Relaxed point defects in HgLi2SiSe4 (P21)

Each is one defect in a periodic cell, named by the atoms that it adds and removes. Nearby atoms may have rearranged, and its site needn't be the most stable one. Unless it was free, the lattice is the bulk crystal's, which may come from another functional.

Se in place of one Li atom (Hg6Li11Se25Si6, charge -1), loosely relaxed in r2SCAN+rVV10:
48
Lattice="6.9975 -6.6609 -0.0107 -0.2 -6.6609 8.2275 -6.7975 -6.6609 -8.2168" pbc="T T T"
Si -1.084 -13.31 -6.043
Se -1.047 -11.029 -5.978
Se -5.955 -7.471 -5.935
Se -2.317 -7.534 -4.489
Se -2.259 -14.191 -4.352
Li -4.566 -6.519 -4.064
Li -2.198 -9.986 -4.038
Se -4.535 -10.811 -3.758
Se 2.496 -10.704 -3.755
Li -1.047 -6.724 -2.508
Li -1.019 -13.455 -2.245
Se -0.774 -10.903 -2.153
Se 1.315 -14.375 -2.15
Se -0.722 -4.277 -2.069
Si -5.669 -9.993 -2.003
Si 1.314 -9.98 -2.003
Se 1.146 -7.729 -2.024
Se -2.2 -7.229 -0.304
Hg -2.001 -16.635 -0.099
Hg -2.067 -9.951 -0.082
Hg 4.938 -9.815 -0.124
Se -2.203 -13.925 0.023
Se -4.731 -10.568 0.033
Se 2.259 -10.577 0.016
Se 2.319 -3.925 0.011
Hg -4.887 -13.292 0.106
Hg 2.075 -13.263 0.111
Se 4.863 -7.195 0.11
Hg 2.247 -6.634 0.156
Si -1.265 -6.624 1.705
Si -1.341 -13.295 2.061
Se -1.259 -4.409 2.13
Se 0.769 -7.488 2.199
Li 1.064 -16.614 2.314
Se 0.809 -14.014 2.291
Se -1.422 -11.025 2.255
Li 0.932 -10.073 2.258
Li 1.078 -3.385 2.294
Se -2.862 -7.717 2.882
Li 4.657 -10.075 4.207
Li 2.141 -6.671 4.259
Se 2.226 -10.696 4.403
Li 2.33 -13.21 4.459
Li -2.344 -9.742 4.48
Se 4.639 -13.943 5.121
Se 6.089 -10.958 6.11
Si 1.153 -9.966 6.228
Se 0.905 -7.733 6.194

Se in place of one Li atom (Hg6Li11Se25Si6, charge +2, atomic moments summing to 0.6 μB), relaxed in r2SCAN+rVV10:
48
Lattice="6.9975 -6.6609 -0.0107 -0.2 -6.6609 8.2275 -6.7975 -6.6609 -8.2168" pbc="T T T"
Se -6.072 -7.577 -6.21
Si -1.2 -13.3 -6.144
Se -1.088 -11.04 -6.033
Se -4.377 -6.386 -4.477
Se -2.238 -14.13 -4.372
Se -2.059 -7.437 -4.309
Li -2.249 -10.015 -4.074
Se 2.449 -10.631 -3.854
Se -4.565 -10.799 -3.836
Li -1.046 -13.488 -2.216
Se -0.833 -10.936 -2.186
Se 1.302 -7.809 -2.191
Se -0.824 -4.204 -2.158
Se 1.313 -14.411 -2.112
Si -5.694 -10.047 -2.075
Li -0.951 -6.692 -2.052
Si 1.226 -10.049 -1.935
Hg -2.135 -16.741 -0.119
Hg -4.898 -13.25 -0.081
Hg -2.093 -9.932 -0.12
Hg 4.987 -9.915 -0.058
Se -4.758 -10.614 -0.045
Se 2.261 -10.648 -0.013
Se 4.73 -7.264 0.04
Se 2.214 -3.969 -0.05
Se -2.259 -14.006 0.076
Se -2.218 -7.288 0.07
Hg 2.045 -6.648 0.104
Hg 2.156 -13.309 0.181
Si -1.265 -13.276 1.987
Li 0.992 -16.713 2.101
Se -1.303 -11.034 2.144
Si -1.31 -6.674 2.106
Se 0.797 -14.181 2.238
Se 0.805 -7.517 2.212
Se -1.329 -4.4 2.204
Li 1.034 -10.069 2.259
Li 1.012 -3.532 2.251
Se 4.534 -14.139 3.826
Li 2.235 -13.258 4.111
Li -2.265 -9.912 4.142
Li 4.526 -9.947 4.111
Li 2.219 -6.629 4.104
Se 2.215 -10.817 4.392
Li 5.725 -13.4 5.966
Se 5.975 -10.838 5.995
Se 1.029 -7.762 5.999
Si 1.1 -10.03 6.147

Se in place of one Hg atom (Hg5Li12Se25Si6, charge +2), relaxed in r2SCAN+rVV10:
48
Lattice="6.9975 -6.6609 -0.0107 -0.2 -6.6609 8.2275 -6.7975 -6.6609 -8.2168" pbc="T T T"
Si -1.169 -13.262 -6.288
Se -5.978 -7.431 -6.196
Se -1.109 -11.019 -6.084
Se -2.044 -14.18 -4.464
Se -2.254 -7.491 -4.42
Li -2.242 -9.942 -4.103
Li -4.592 -6.699 -4.038
Se -4.582 -10.789 -3.886
Se 2.417 -10.874 -3.816
Li -0.945 -13.356 -2.319
Li -1.026 -6.718 -2.287
Se -0.842 -10.842 -2.215
Si -5.764 -10.077 -2.151
Se 1.296 -7.742 -2.196
Se -0.83 -4.108 -2.173
Si 1.289 -10.023 -2.097
Se 1.291 -14.481 -2.045
Hg -2.092 -16.712 -0.163
Se -4.805 -10.764 -0.098
Hg 4.825 -9.964 -0.084
Se -2.044 -14.001 0.004
Se 2.178 -10.598 -0.039
Hg -1.85 -9.887 -0.035
Se -2.205 -7.269 0.046
Se 4.699 -7.263 -0.036
Se 2.249 -3.994 -0.009
Se -4.795 -13.316 0.085
Hg 1.961 -6.75 0.124
Hg 2.14 -13.25 0.215
Si -1.281 -13.349 2.1
Si -1.321 -6.651 2.096
Se -1.291 -4.378 2.149
Se -1.354 -11.075 2.214
Li 0.951 -10.058 2.236
Li 1.026 -3.432 2.192
Li 1.029 -16.751 2.304
Se 0.84 -14.175 2.272
Se 0.795 -7.502 2.31
Se 4.508 -14.117 3.803
Li 2.225 -13.147 4.142
Li 4.574 -9.982 4.053
Li -2.489 -9.925 4.139
Li 2.408 -6.594 4.064
Se 2.203 -10.62 4.419
Li 5.705 -13.434 5.93
Se 5.929 -10.91 5.946
Se 1.149 -7.654 6.155
Si 1.098 -10.036 6.253

Se in place of one Si atom (Hg6Li12Se25Si5, charge +2), loosely relaxed in r2SCAN+rVV10:
48
Lattice="6.9975 -6.6609 -0.0107 -0.2 -6.6609 8.2275 -6.7975 -6.6609 -8.2168" pbc="T T T"
Si -1.105 -13.327 -6.149
Se -1.076 -11.052 -6.095
Se -6.004 -7.539 -5.994
Se -2.267 -14.114 -4.415
Se -2.25 -7.381 -4.397
Li -2.264 -9.826 -4.305
Li -4.619 -6.696 -4.102
Se 2.456 -10.783 -3.849
Se -4.455 -10.854 -3.713
Li -1.049 -13.52 -2.253
Se -1.034 -10.836 -2.289
Li -1.038 -6.76 -2.262
Se 1.287 -14.421 -2.162
Se 1.382 -7.605 -2.175
Se 1.24 -9.976 -2.06
Se -0.791 -4.248 -2.149
Si -5.676 -10.035 -2.023
Hg -2.041 -16.604 -0.143
Hg -2.208 -9.932 -0.077
Hg 5.139 -9.838 -0.059
Se -2.265 -13.927 0.024
Se -4.8 -10.661 0.007
Se 2.348 -10.669 -0.026
Se -2.224 -7.27 -0.001
Se 4.788 -7.241 0.014
Se 2.257 -3.906 -0.003
Hg -4.963 -13.364 0.108
Hg 2.1 -13.405 0.107
Hg 2.162 -6.53 0.245
Si -1.353 -13.295 2.033
Si -1.316 -6.695 2.043
Li 0.974 -16.675 2.15
Se -1.339 -11.021 2.142
Se 0.763 -14.147 2.199
Se 0.803 -7.541 2.182
Se -1.374 -4.42 2.196
Li 1.021 -10.122 2.283
Li 1.013 -3.464 2.338
Se -2.413 -7.512 3.802
Li 2.301 -13.318 3.94
Li 2.197 -6.649 4.094
Li -2.285 -9.929 4.189
Li 4.548 -9.927 4.151
Se 2.237 -10.897 4.459
Li 5.795 -13.412 5.93
Se 6.01 -10.868 5.979
Se 1.102 -7.78 6.037
Si 1.114 -10.04 6.189

Li in place of one Se atom (Hg6Li13Se23Si6, charge +1), relaxed in r2SCAN+rVV10:
48
Lattice="6.9975 -6.6609 -0.0107 -0.2 -6.6609 8.2275 -6.7975 -6.6609 -8.2168" pbc="T T T"
Si -1.143 -13.386 -6.079
Se -1.144 -11.102 -5.949
Se -5.975 -7.5 -5.899
Se -2.226 -14.167 -4.284
Se -2.276 -7.457 -4.304
Li -4.557 -6.288 -4.054
Li -2.306 -9.958 -4.02
Se -4.63 -10.877 -3.749
Se 2.36 -10.17 -3.577
Se 1.243 -14.416 -2.241
Li -1.069 -13.262 -2.146
Li -1.172 -6.848 -2.096
Se -0.874 -4.326 -2.116
Se -0.774 -10.529 -2.006
Si -5.782 -10.054 -2.029
Si 1.317 -9.689 -1.64
Hg 1.682 -7.293 -0.655
Se 2.159 -4.484 -0.099
Hg -2.245 -16.769 0.003
Hg 1.889 -13.329 -0.034
Se -4.91 -10.684 0.017
Hg -2.339 -10.007 0.019
Hg 5.114 -9.902 0.008
Se -2.258 -14.02 0.136
Se 4.711 -7.333 0.119
Hg -4.949 -13.43 0.158
Se 2.308 -10.68 0.184
Se -2.311 -7.296 0.187
Se 0.927 -7.491 2.067
Si -1.173 -6.729 2.113
Si -1.364 -13.327 2.15
Se -1.4 -11.059 2.244
Li 1.049 -3.486 2.246
Li 0.911 -16.673 2.287
Se 0.804 -14.115 2.257
Se -1.35 -4.442 2.298
Li 0.917 -10.039 2.367
Li 3.21 -12.385 2.472
Se -2.344 -7.452 3.905
Li 2.21 -6.712 4.112
Li 4.433 -9.979 4.257
Li -2.366 -9.928 4.254
Se 2.132 -11.116 4.416
Li 2.081 -13.967 4.505
Se 5.903 -10.904 6.098
Se 1.189 -7.98 6.096
Si 1.09 -10.253 6.21
Li -1.111 -6.828 6.155

Li in place of one Se atom (Hg6Li13Se23Si6, charge +3), loosely relaxed in r2SCAN+rVV10:
48
Lattice="6.9975 -6.6609 -0.0107 -0.2 -6.6609 8.2275 -6.7975 -6.6609 -8.2168" pbc="T T T"
Si -0.995 -13.234 -6.084
Se -0.839 -10.956 -6.059
Se -5.931 -7.497 -5.965
Se -2.211 -13.947 -4.362
Se -1.898 -7.602 -4.273
Li -2.3 -10.205 -4.188
Li 0.234 -9.171 -4.164
Li -4.36 -7.867 -4.094
Se -4.688 -10.657 -4.023
Se -0.656 -10.905 -2.163
Li -0.729 -6.707 -2.181
Se 1.237 -14.42 -2.073
Li -1.066 -13.486 -2.145
Si -5.703 -10.044 -2.126
Se 1.595 -7.927 -2.113
Se -0.823 -4.194 -2.136
Si 1.079 -9.893 -1.314
Se -4.685 -10.794 -0.207
Hg -2.307 -16.72 -0.061
Hg 5.234 -9.797 0.038
Se -2.053 -7.327 -0.024
Se 2.133 -3.957 0.009
Se -2.213 -14.012 0.116
Hg -4.96 -13.481 0.088
Hg 2.356 -13.436 0.076
Hg -2.215 -9.968 0.066
Se 4.903 -7.183 0.074
Se 2.417 -10.72 0.202
Hg 2.319 -6.595 0.35
Li 0.398 -16.123 0.652
Si -1.2 -13.4 2.066
Se -1.142 -11.134 2.138
Si -1.271 -6.729 2.074
Se 0.946 -14.223 2.176
Se 0.854 -7.555 2.225
Li 0.778 -3.373 2.152
Se 5.537 -11.13 2.257
Li 1.14 -10.102 2.437
Se -2.395 -7.629 3.779
Li 2.379 -13.25 3.986
Li -2.247 -10.067 4.049
Li 2.229 -6.514 4.069
Li 4.592 -9.781 4.232
Se 2.339 -10.87 4.502
Li -1.181 -6.765 5.889
Se 1.148 -7.766 5.995
Se 5.968 -10.866 6.083
Si 1.115 -10.03 6.141

Li in place of one Se atom (Hg6Li13Se23Si6, charge -1), loosely relaxed in r2SCAN+rVV10:
48
Lattice="6.9975 -6.6609 -0.0107 -0.2 -6.6609 8.2275 -6.7975 -6.6609 -8.2168" pbc="T T T"
Si -0.946 -13.371 -6.245
Se -0.943 -11.079 -6.141
Se -5.813 -7.542 -6.053
Se -1.818 -7.353 -4.469
Li -2.208 -9.853 -4.355
Li -4.326 -6.801 -4.157
Se 2.358 -10.963 -4.07
Se -4.503 -10.818 -3.92
Li -0.938 -13.513 -2.362
Se -1.037 -10.933 -2.397
Se 1.427 -14.413 -2.213
Si 1.206 -10.453 -2.21
Si -5.655 -9.978 -2.188
Li -0.802 -6.601 -2.132
Se -0.778 -4.039 -2.061
Se 1.336 -8.171 -1.868
Hg 1.729 -12.058 -0.288
Hg -2.253 -9.734 -0.344
Hg -1.99 -16.636 -0.164
Se -4.769 -10.642 -0.141
Se -2.107 -13.931 -0.01
Se 5.071 -7.529 0.004
Se -2.28 -7.16 0.02
Se 2.363 -4.027 0.04
Hg -4.794 -13.289 0.075
Hg 2.623 -6.687 0.138
Li 0.639 -9.33 0.503
Hg 3.134 -10.013 1.294
Se 1.154 -13.816 1.754
Si -1.029 -13.207 1.909
Se -1.136 -10.906 1.917
Si -1.268 -6.63 2.023
Se -1.244 -4.415 1.98
Li 1.108 -16.481 2.061
Se 0.889 -7.456 2.129
Li 1.018 -3.442 2.208
Li 0.245 -9.507 3.698
Se 4.67 -7.536 3.7
Se -2.234 -7.651 3.807
Li 4.654 -10.075 4.007
Li 2.369 -6.645 4.038
Li -2.432 -10.263 4.087
Li 2.277 -13.555 4.176
Se 2.287 -10.993 4.497
Se 6.044 -10.898 5.942
Se 1.377 -7.855 6.007
Li -0.997 -6.873 5.968
Si 1.18 -10.146 6.25

Li in place of one Se atom (Hg6Li13Se23Si6, charge -3), loosely relaxed in r2SCAN+rVV10:
48
Lattice="6.9975 -6.6609 -0.0107 -0.2 -6.6609 8.2275 -6.7975 -6.6609 -8.2168" pbc="T T T"
Si -1.085 -13.281 -6.16
Se -1.058 -11 -6.074
Se -5.953 -7.469 -6
Se -2.143 -14.116 -4.36
Se -2.36 -7.411 -4.386
Li -2.341 -9.88 -4.225
Li -4.704 -6.614 -3.976
Se -4.621 -10.835 -3.885
Se 2.339 -10.811 -3.873
Se -0.495 -4.25 -2.542
Se -0.961 -10.861 -2.43
Se 1.189 -7.691 -2.317
Li -0.88 -13.389 -2.204
Li -1.099 -6.719 -2.171
Si -5.671 -9.958 -2.087
Se 1.413 -14.41 -1.936
Si 1.255 -10.084 -1.948
Hg 4.107 -10.269 -0.807
Hg -2.029 -9.929 -0.296
Hg -2.006 -16.646 -0.164
Hg 2.252 -6.601 -0.217
Se -4.756 -10.662 -0.08
Se -2.223 -13.991 0.046
Se 2.302 -3.94 0.017
Hg -4.849 -13.281 0.114
Se -2.322 -7.352 0.085
Se 4.838 -7.371 0.116
Li 1.86 -9.427 0.402
Hg 2.239 -11.862 1.134
Se -1.155 -4.513 1.859
Se -1.392 -11.102 2.044
Si -1.198 -6.744 1.982
Si -1.306 -13.397 2.106
Se 0.936 -7.685 2.075
Li 1.062 -16.746 2.207
Se 0.735 -14.266 2.164
Li 0.99 -3.372 2.23
Li 0.554 -10.141 3.28
Li 4.914 -9.971 3.846
Se -2.301 -7.508 3.813
Li 2.263 -13.33 4.004
Li 2.264 -6.686 4.029
Li -2.519 -10.013 4.098
Se 2.641 -10.816 4.523
Li 5.81 -13.488 6.04
Se 6.027 -10.876 5.955
Se 1.188 -7.772 6.039
Si 1.305 -10.055 6.145

Li in place of one Se atom (Hg6Li13Se23Si6, charge -2, atomic moments summing to 0.6 μB), loosely relaxed in r2SCAN+rVV10:
48
Lattice="6.9975 -6.6609 -0.0107 -0.2 -6.6609 8.2275 -6.7975 -6.6609 -8.2168" pbc="T T T"
Si -0.978 -13.361 -6.243
Se -0.968 -11.075 -6.115
Se -5.849 -7.548 -6.06
Se -2.135 -14.185 -4.492
Se -1.98 -7.371 -4.432
Li -2.194 -9.877 -4.259
Li -4.433 -6.722 -4.152
Se 2.399 -10.872 -4.129
Se -4.508 -10.849 -3.94
Se -0.906 -11 -2.398
Li -0.914 -13.549 -2.303
Se 1.429 -14.44 -2.178
Si 1.322 -10.353 -2.204
Si -5.647 -9.999 -2.199
Li -0.979 -6.554 -2.126
Se -0.787 -4.004 -2.057
Se 1.195 -7.975 -2.022
Hg 2.312 -12.038 -0.365
Hg -2.126 -9.845 -0.329
Se -4.738 -10.649 -0.156
Hg -1.985 -16.622 -0.145
Hg 2.546 -6.717 -0.086
Se -2.114 -13.942 0.042
Se 5.048 -7.482 -0.005
Se 2.356 -4.039 0.044
Hg -4.778 -13.276 0.089
Se -2.378 -7.24 0.069
Li 0.627 -9.377 0.406
Hg 3.106 -9.849 1.393
Se 1.092 -13.959 1.866
Li 1.082 -16.493 2.049
Si -1.025 -13.279 2.006
Se -1.093 -10.974 1.996
Se 0.84 -7.475 2.046
Si -1.307 -6.633 2.034
Se -1.27 -4.414 1.992
Li 0.998 -3.455 2.197
Li 0.331 -9.552 3.635
Se -2.254 -7.607 3.852
Li 4.654 -10.069 4.026
Li 2.322 -6.676 3.964
Li 2.215 -13.565 4.136
Li -2.407 -10.197 4.064
Se 2.31 -11.001 4.528
Se 6.04 -10.91 5.957
Se 1.392 -7.85 6
Li -0.982 -6.873 5.975
Si 1.178 -10.136 6.256

Li in place of one Si atom (Hg6Li13Se24Si5, charge -3), loosely relaxed in r2SCAN+rVV10:
48
Lattice="6.9975 -6.6609 -0.0107 -0.2 -6.6609 8.2275 -6.7975 -6.6609 -8.2168" pbc="T T T"
Si -1.142 -13.371 -6.181
Se -1.151 -11.095 -6.004
Se -6.015 -7.539 -5.991
Se -2.201 -7.523 -4.395
Se 2.564 -10.885 -4.205
Li -4.521 -6.572 -4.145
Li -2.297 -10.011 -4.026
Se -4.675 -10.786 -3.842
Se -0.922 -11.037 -2.339
Li 1.373 -10.13 -2.26
Se 1.293 -7.668 -2.335
Li -0.944 -6.686 -2.25
Li -1.052 -13.456 -2.241
Se -0.843 -4.074 -2.186
Se 1.334 -14.369 -2.105
Si -5.709 -9.962 -2.031
Hg -1.92 -10.137 -0.251
Hg 4.62 -10.005 -0.168
Hg 1.788 -6.737 -0.116
Hg -2.135 -16.623 -0.015
Se -4.782 -10.549 -0.011
Se 4.714 -7.255 0.043
Se 2.202 -3.949 -0.002
Se -2.226 -13.948 0.099
Se 2.157 -10.579 0.088
Se -2.173 -7.372 0.105
Hg -4.893 -13.175 0.228
Hg 2.186 -13.131 0.225
Si -1.237 -13.35 2.118
Se -1.128 -11.083 2.145
Si -1.262 -6.669 2.098
Se -1.253 -4.398 2.108
Se 0.846 -14.253 2.216
Li 1.005 -3.397 2.21
Li 0.988 -16.802 2.259
Li 1.156 -10.007 2.298
Se 0.89 -7.43 2.26
Se 4.593 -14.092 3.848
Se 4.558 -7.58 3.787
Li -2.456 -9.988 3.972
Li 2.225 -13.179 4.118
Li 4.633 -10.046 4.073
Li 2.284 -6.609 4.188
Se 2.252 -10.691 4.469
Li 5.755 -13.406 6.039
Se 5.955 -10.819 6.079
Se 1.107 -7.664 6.141
Si 1.084 -9.944 6.23

Li in place of one Si atom (Hg6Li13Se24Si5, charge -2, atomic moments summing to 0.6 μB), loosely relaxed in r2SCAN+rVV10:
48
Lattice="6.9975 -6.6609 -0.0107 -0.2 -6.6609 8.2275 -6.7975 -6.6609 -8.2168" pbc="T T T"
Si -1.147 -13.357 -6.178
Se -1.118 -11.075 -6.03
Se -6.012 -7.513 -6.001
Se -2.293 -7.405 -4.352
Se 2.556 -10.803 -4.22
Li -2.283 -9.928 -4.07
Li -4.688 -6.571 -4.062
Se -4.645 -10.764 -3.857
Se -0.868 -11.056 -2.444
Se 1.325 -7.782 -2.38
Li -1.087 -13.484 -2.236
Li -0.913 -6.719 -2.238
Se 1.29 -14.367 -2.056
Se -0.844 -4.117 -2.148
Li 1.401 -10.198 -2.021
Si -5.698 -9.968 -2.049
Hg -1.756 -10.144 -0.304
Hg 1.883 -6.807 -0.159
Se -4.679 -10.565 -0.08
Hg 4.663 -10.01 -0.093
Hg -2.161 -16.639 -0.047
Se 4.739 -7.271 0.031
Se 2.202 -4.001 -0.021
Se -2.264 -13.952 0.104
Se -2.151 -7.395 0.084
Hg -4.932 -13.182 0.175
Se 2.189 -10.645 0.233
Hg 2.214 -13.21 0.258
Li 1.017 -16.779 2.073
Si -1.314 -13.325 2.117
Si -1.234 -6.663 2.07
Se -1.208 -4.395 2.13
Se 0.77 -14.234 2.245
Se -1.294 -11.041 2.165
Se 0.903 -7.445 2.218
Li 1.042 -3.383 2.193
Li 1.047 -10.01 2.356
Se 4.595 -14.037 3.831
Se 4.549 -7.572 3.778
Li 2.204 -13.174 4.1
Li 4.614 -10.049 4.069
Li -2.408 -9.849 4.119
Li 2.274 -6.597 4.157
Se 2.226 -10.708 4.459
Li 5.766 -13.386 6.021
Se 5.97 -10.818 6.066
Se 1.097 -7.681 6.113
Si 1.084 -9.959 6.227

Hg in place of one Se atom (Hg7Li12Se23Si6, charge +2), relaxed in r2SCAN+rVV10:
48
Lattice="6.9975 -6.6609 -0.0107 -0.2 -6.6609 8.2275 -6.7975 -6.6609 -8.2168" pbc="T T T"
Si -1.154 -13.266 -6.098
Se -6.05 -7.473 -6.085
Se -1.029 -10.978 -5.964
Se -2.33 -14.075 -4.397
Li -4.628 -8.09 -4.198
Se -2.338 -7.088 -4.162
Li -2.173 -9.895 -3.986
Se -4.625 -10.618 -3.928
Hg -3.964 -4.927 -3.437
Se 1.471 -7.948 -2.28
Li -1.245 -13.49 -2.156
Se -0.655 -10.973 -2.237
Se 1.116 -14.336 -2.133
Si -5.792 -9.952 -2.098
Li -0.774 -6.703 -2.113
Se -0.883 -4.14 -2.099
Si 1.474 -10.19 -1.998
Se -4.661 -10.551 -0.199
Hg -1.837 -9.871 -0.188
Se 2.237 -4.05 -0.07
Hg -2.108 -16.653 -0.021
Hg -5.071 -13.142 0.047
Se 2.307 -10.695 0.046
Hg 5.005 -9.811 0.05
Se -2.264 -7.241 -0.037
Se 4.751 -7.186 0.061
Hg 2.083 -6.787 0.06
Se -2.398 -13.952 0.183
Hg 2.033 -13.383 0.158
Li 0.914 -16.495 1.734
Li 0.831 -10.144 2.009
Si -1.392 -6.674 2.03
Si -1.457 -13.151 2.097
Li 0.906 -3.409 2.062
Se -1.686 -10.893 2.225
Se 0.729 -7.54 2.171
Se 0.655 -14.019 2.312
Se -1.374 -4.414 2.258
Se 4.477 -14.257 3.72
Li 2.143 -6.515 4.04
Li 2.274 -13.175 4.093
Li 4.398 -9.909 4.122
Li -0.716 -9.29 4.091
Se 2.003 -10.714 4.298
Li 5.663 -13.384 5.915
Se 5.899 -10.821 6.022
Se 1.027 -7.731 6.031
Si 1.071 -10.008 6.212

Hg in place of one Se atom (Hg7Li12Se23Si6, charge -2), loosely relaxed in r2SCAN+rVV10:
48
Lattice="6.9975 -6.6609 -0.0107 -0.2 -6.6609 8.2275 -6.7975 -6.6609 -8.2168" pbc="T T T"
Si -1.153 -13.273 -6.211
Se -1.199 -11.003 -6.031
Se -5.992 -7.382 -6.024
Se -2.179 -14.165 -4.421
Se -2.554 -7.271 -4.348
Se 2.325 -10.58 -4.064
Li -2.287 -9.716 -4.142
Li -4.865 -6.403 -4.006
Se -4.488 -10.771 -3.801
Si 1.116 -9.706 -2.365
Se 1.027 -7.417 -2.369
Se -0.947 -10.73 -2.336
Li -0.954 -13.353 -2.247
Li -1.283 -6.511 -2.155
Si -5.656 -9.91 -2.096
Se 1.366 -14.336 -1.978
Se -0.826 -4.017 -1.926
Hg 2.389 -10.277 -0.434
Hg -2.048 -16.564 -0.137
Se -4.724 -10.604 -0.092
Hg -2.003 -9.842 -0.108
Hg 2.21 -6.749 -0.1
Se 2.331 -3.983 -0.111
Hg -4.95 -13.259 0.029
Se 4.866 -7.271 0
Se -2.266 -13.893 0.07
Se -2.285 -7.235 0.194
Hg 1.701 -12.739 0.57
Hg 4.711 -10.271 0.768
Li 0.923 -16.829 1.996
Se 0.996 -7.859 2.036
Si -1.084 -6.874 2.107
Si -1.444 -13.34 2.166
Se -1.298 -11.057 2.182
Li 1.123 -10.448 2.248
Li 1.372 -3.236 2.172
Se 0.505 -14.415 2.41
Se -0.64 -4.687 2.47
Se -2.278 -7.566 3.885
Li 2.257 -6.636 3.932
Li 2.298 -13.372 3.951
Li 4.706 -10.051 3.992
Li -2.387 -10.058 4.24
Se 2.315 -10.868 4.384
Se 6.037 -10.825 6.033
Se 1.245 -7.756 5.959
Li -1.089 -6.775 6.011
Si 1.117 -10.047 6.125

Hg in place of one Se atom (Hg7Li12Se23Si6, charge -4), loosely relaxed in r2SCAN+rVV10:
48
Lattice="6.9975 -6.6609 -0.0107 -0.2 -6.6609 8.2275 -6.7975 -6.6609 -8.2168" pbc="T T T"
Si -1.108 -13.275 -6.195
Se -1.065 -11.003 -6.06
Se -5.989 -7.492 -6.003
Se -2.184 -14.109 -4.393
Se 2.391 -10.722 -4.397
Se -2.497 -7.473 -4.253
Li -2.392 -9.923 -4.21
Se -4.712 -10.734 -3.969
Li -4.773 -6.507 -4.029
Si 1.239 -10.083 -2.552
Se -0.968 -10.821 -2.484
Se 1.187 -7.7 -2.477
Li -0.976 -13.318 -2.188
Se -0.696 -4.255 -2.236
Si -5.711 -9.905 -2.124
Li -1.129 -6.813 -2.093
Se 1.318 -14.334 -1.987
Se -4.55 -10.553 -0.256
Hg 2.029 -10.45 -0.201
Hg 4.678 -10.123 -0.205
Hg -2.257 -16.646 -0.086
Se 2.235 -4.24 -0.129
Hg 1.982 -7.547 0.046
Se 4.833 -7.187 0.038
Hg -0.624 -9.699 0.066
Se -2.288 -13.97 0.152
Hg -4.933 -13.094 0.176
Se -2.161 -7.477 0.271
Hg 2.074 -12.974 0.691
Li 1.01 -16.758 1.743
Li 1.056 -3.398 2.015
Si -1.217 -6.663 2.196
Se -1.188 -4.415 2.18
Si -1.446 -13.407 2.258
Se -1.502 -11.18 2.269
Li 0.868 -10.082 2.394
Se 0.545 -14.429 2.458
Se 0.905 -7.416 2.502
Se 4.593 -14.086 3.959
Li 2.235 -13.212 3.965
Li 4.679 -9.937 4.042
Li -2.465 -9.955 4.212
Se 2.326 -10.728 4.336
Li 2.335 -6.529 4.311
Se 5.968 -10.791 6.038
Li 5.855 -13.352 6.051
Si 1.178 -10.072 6.161
Se 1.147 -7.78 6.151

Hg in place of one Se atom (Hg7Li12Se23Si6, charge +1, atomic moments summing to 0.6 μB), loosely relaxed in r2SCAN+rVV10:
48
Lattice="6.9975 -6.6609 -0.0107 -0.2 -6.6609 8.2275 -6.7975 -6.6609 -8.2168" pbc="T T T"
Si -1.147 -13.3 -6.112
Se -6.069 -7.565 -6.102
Se -0.991 -11.024 -5.999
Se -2.316 -14.083 -4.384
Se -2.131 -7.454 -4.301
Li -4.533 -7.914 -4.21
Hg 2.67 -11.082 -4.14
Li -2.159 -9.97 -4.065
Se -4.635 -10.634 -3.91
Se 1.159 -14.34 -2.153
Li -1.162 -13.42 -2.192
Se -0.8 -10.88 -2.158
Se 1.333 -7.787 -2.166
Li -0.933 -6.705 -2.198
Si -5.784 -9.954 -2.091
Se -0.871 -4.147 -2.115
Si 1.324 -10.062 -2.035
Se -4.72 -10.581 -0.158
Hg -2.073 -16.598 -0.011
Se 2.26 -10.626 -0.02
Hg -1.993 -9.918 -0.046
Hg 4.926 -9.82 -0.022
Se -2.23 -7.262 0.006
Se 2.249 -3.983 0.004
Se -2.303 -13.934 0.113
Hg 2.104 -13.302 0.09
Hg -5.001 -13.183 0.115
Se 4.713 -7.188 0.066
Hg 2.006 -6.669 0.136
Li 1.029 -16.61 1.908
Si -1.324 -13.315 2.096
Li 0.965 -10.185 2.089
Si -1.401 -6.671 2.074
Li 0.883 -3.467 2.126
Se 0.819 -14.106 2.214
Se -1.414 -4.404 2.227
Se -1.482 -11.041 2.257
Se 0.717 -7.543 2.259
Se 4.446 -14.242 3.759
Li 2.198 -13.229 4.141
Li 4.456 -9.914 4.147
Li -0.815 -9.31 4.086
Li 2.151 -6.525 4.115
Se 2.083 -10.742 4.392
Li 5.659 -13.392 5.952
Se 5.911 -10.833 6.037
Se 1.021 -7.74 6.077
Si 1.07 -10.014 6.255

Hg in place of one Se atom (Hg7Li12Se23Si6, charge -1, atomic moments summing to 0.6 μB), loosely relaxed in r2SCAN+rVV10:
48
Lattice="6.9975 -6.6609 -0.0107 -0.2 -6.6609 8.2275 -6.7975 -6.6609 -8.2168" pbc="T T T"
Si -1.166 -13.282 -6.163
Se -1.196 -11.013 -6.047
Se -6.014 -7.401 -6.004
Se -2.195 -14.123 -4.36
Se -2.525 -7.309 -4.406
Li -2.331 -9.77 -4.156
Se 2.386 -10.612 -4.042
Li -4.842 -6.45 -3.979
Se -4.574 -10.76 -3.829
Se -0.874 -10.729 -2.358
Si 1.211 -9.73 -2.333
Se 1.09 -7.458 -2.332
Li -0.88 -13.344 -2.232
Li -1.271 -6.658 -2.222
Se -0.787 -4.141 -2.18
Si -5.649 -9.899 -2.053
Se 1.428 -14.324 -1.887
Hg 2.306 -10.586 -0.34
Hg -2.084 -16.579 -0.129
Se -4.683 -10.628 -0.077
Hg -1.971 -9.922 -0.131
Se -2.242 -13.903 0.036
Se 4.777 -7.246 0.028
Hg 2.068 -6.672 -0.032
Se 2.256 -3.952 -0.048
Hg -4.912 -13.275 0.081
Hg 4.957 -10.018 0.092
Se -2.25 -7.305 0.145
Hg 2.027 -12.915 0.869
Li 0.952 -16.903 2.017
Si -1.406 -13.365 2.124
Se -1.181 -11.088 2.134
Se 0.945 -7.687 2.133
Si -1.172 -6.782 2.086
Li 1.152 -3.283 2.225
Se -1.033 -4.513 2.275
Se 0.546 -14.464 2.422
Li 1.161 -10.288 2.361
Se -2.321 -7.512 3.87
Li 2.287 -13.334 3.994
Li -2.379 -10.003 4.071
Li 4.679 -9.959 4.07
Li 2.248 -6.611 4.059
Se 2.362 -10.847 4.453
Li 5.838 -13.377 6.004
Se 6.032 -10.795 6.038
Se 1.147 -7.75 6.022
Si 1.139 -10.027 6.146
